Relaxed crystal structures

BaPtV2O8 (C2/m), relaxed in r2SCAN:
{"group": "C2/m", "cell": {"a": 8.519, "b": 5.592, "c": 7.655, "beta": 94.35}, "sites": [["Ba", "2a", 0, 0, 0], ["Pt", "2c", 0, 0, 0.5], ["V", "4i", 0.3746, 0, 0.7018], ["O", "4i", 0.2295, 0, 0.5385], ["O", "4i", 0.3128, 0, 0.9017], ["O", "8j", 0.0086, 0.2422, 0.3106]]}

Ba2TiPoO6 (R-3), relaxed in r2SCAN:
{"group": "R-3", "cell": {"a": 5.934, "c": 14.529}, "sites": [["Ba", "6c", 0, 0, 0.25], ["Po", "3a", 0, 0, 0], ["Ti", "3b", 0, 0, 0.5], ["O", "18f", 0.1662, 0.3532, 0.0882]]}

Ba2ZrPoO6 (R-3), relaxed in r2SCAN:
{"group": "R-3", "cell": {"a": 6.095, "c": 14.817}, "sites": [["Ba", "6c", 0, 0, 0.2503], ["Po", "3a", 0, 0, 0], ["Zr", "3b", 0, 0, 0.5], ["O", "18f", 0.1242, 0.3449, 0.0857]]}
